Relaxed surfaces of Li18Cd11SbHSn9S39 (P1)

Miller indices refer to the conventional cell with roughly a = 10.6 Å, b = 12.5 Å, c = 14.8 Å, alpha = 101.7°, beta = 108.4°, gamma = 82.7°. A slab's termination, or an adsorbate's site, needn't be the most stable one. Unless it was free, the lattice is the bulk crystal's, which may come from another functional.

A (-111) slab (22 Cd, 2 H, 36 Li, 78 S, 2 Sb and 18 Sn atoms), relaxed in r2SCAN with the first 79 atoms held:
158
Lattice="15.1748 0 0 -2.7422 17.2345 0 0 0 26.1533" pbc="T T F"
S 2.249 1.725 10.568
Sn 7.573 0.24 10.718
Cd 0.141 0.315 10.733
Cd 5.544 3.697 10.722
S 7.719 5.049 10.698
Cd 11.061 7.142 10.72
S 13.238 8.496 10.694
Cd 1.511 10.666 10.679
S 3.665 11.937 10.744
Cd 6.969 13.976 10.724
S 9.14 15.401 10.695
S 9.623 1.505 10.83
Sn 13.166 3.715 10.777
Sn 3.628 7.162 10.754
S 1.384 15.337 10.822
S 0.013 5.008 10.897
Sn 8.979 10.62 10.863
S 11.056 11.86 10.943
Sn -0.613 14.014 10.852
S 5.549 8.517 10.974
Li 3.788 0.298 11.847
Li 11.403 0.246 11.889
S 5.915 1.484 11.941
S 13.459 1.609 11.913
Li 1.783 3.719 11.869
Li 9.327 3.673 11.903
S 11.443 4.915 11.941
Li 7.293 7.14 11.877
Li -0.317 7.162 11.904
S 1.829 8.377 11.907
Li 12.832 10.563 11.909
Li 3.163 14.031 11.854
Li 10.737 14.048 11.908
S -2.328 15.295 11.935
S 5.178 15.412 11.898
S 3.783 5.083 11.96
S 9.314 8.507 11.976
S 7.241 11.799 11.979
S -0.305 11.929 11.998
Li 6.643 1.977 14.236
S 1.089 3.161 14.169
S 8.671 3.313 14.233
Li 4.558 5.33 14.247
S 6.654 6.515 14.155
S -1.019 6.779 14.201
Cd 2.789 8.715 14.231
S 12.185 10.09 14.223
Li 7.926 12.366 14.233
S 2.512 13.66 14.219
S 9.992 13.676 14.203
Li 5.89 15.838 14.204
S 8.024 17.031 14.22
S 0.343 17.127 14.184
Li 14.133 1.949 14.267
Li 12.096 5.396 14.268
Li 9.99 8.893 14.285
Li 0.467 12.344 14.274
Li -1.661 15.732 14.266
H 4.555 9.197 14.424
Sb 4.244 12.224 15.155
S 4.853 3.199 15.294
S 10.362 6.718 15.276
Cd 6.152 8.691 15.331
S 0.829 10.105 15.262
S 6.173 13.707 15.286
S 11.754 17.017 15.28
Sn 2.796 1.961 15.371
Sn 8.36 5.382 15.428
Sn -1.29 8.851 15.382
S 8.228 10.216 15.403
Cd 11.773 12.318 15.435
S -1.217 13.643 15.447
Sn 9.703 15.76 15.376
S 12.57 3.345 15.505
Cd 0.587 5.273 15.487
Cd 2.124 15.821 15.483
S 4.284 17.157 15.46
Cd 10.403 1.973 15.556
S 2.855 6.524 15.555
S -0.977 6.829 7.149
S 12.195 10.104 7.141
S 2.607 13.403 7.084
S 10.115 13.699 7.144
S 1.188 3.388 7.19
S 8.682 3.366 7.16
S 6.726 6.728 7.183
S 4.646 10.232 7.189
S 8.147 17.032 7.175
H 0.529 16.019 7.323
Li 4.69 5.59 7.526
Li 0.571 12.282 7.535
Li 6.721 2.138 7.613
Li 14.406 2.104 7.56
Li 12.279 5.496 7.569
Li 10.175 8.908 7.597
Li 2.669 8.99 7.572
Li 8.114 12.409 7.576
Li 6.066 15.875 7.584
Cd -1.183 15.817 7.772
Sb 2.82 1.933 8.184
S 11.879 17.023 8.247
S 4.808 3.359 8.293
S 10.386 6.668 8.311
S 0.726 10.095 8.325
S 6.235 13.627 8.3
Sn 8.313 5.404 8.386
Sn -1.358 8.844 8.381
Sn 4.24 12.227 8.437
Cd 2.162 15.442 8.417
Sn 9.717 15.695 8.382
S 4.134 17.104 8.405
Cd 10.364 1.964 8.45
S 12.58 3.299 8.471
Cd 0.694 5.506 8.513
S 2.906 6.813 8.484
S 8.45 10.249 8.532
Cd 11.583 12.133 8.506
Cd 6.267 8.829 8.576
S -1.275 13.433 8.581
S 3.585 12.051 17.521
S 2.137 1.575 17.643
S 13.24 8.484 17.644
Cd 15.099 0.219 17.733
Cd 5.64 3.668 17.726
S 7.792 5.016 17.69
Cd 11.008 7.004 17.736
Sn 8.903 10.547 17.725
Cd 1.458 10.6 17.739
Cd 6.853 14.038 17.733
S 9.066 15.403 17.66
Sn 7.658 0.301 17.791
S 5.493 8.42 17.78
S 10.977 11.833 17.783
Sn -0.675 14.024 17.781
S 9.62 1.653 17.907
Sn 13.071 3.705 17.872
S 0.031 4.923 17.894
Sn 3.478 7.076 17.864
S 1.363 15.326 17.854
Li 5.304 10.689 18.488
Li 3.316 14.201 18.52
Li 3.93 0.325 18.591
Li 11.449 0.382 18.615
Li 1.943 3.757 18.609
Li -0.205 7.157 18.629
Li 7.399 7.183 18.551
Li 12.888 10.666 18.552
Li 10.812 14.064 18.571
S 9.329 8.534 18.924
S 7.313 11.852 18.948
S -0.313 11.955 18.936
S 5.928 1.481 18.962
S 13.452 1.623 19.011
S 3.895 5.053 19.036
S 1.823 8.404 18.964
S -2.344 15.26 18.956
S 5.226 15.476 19.007
S 11.558 5.013 19.106
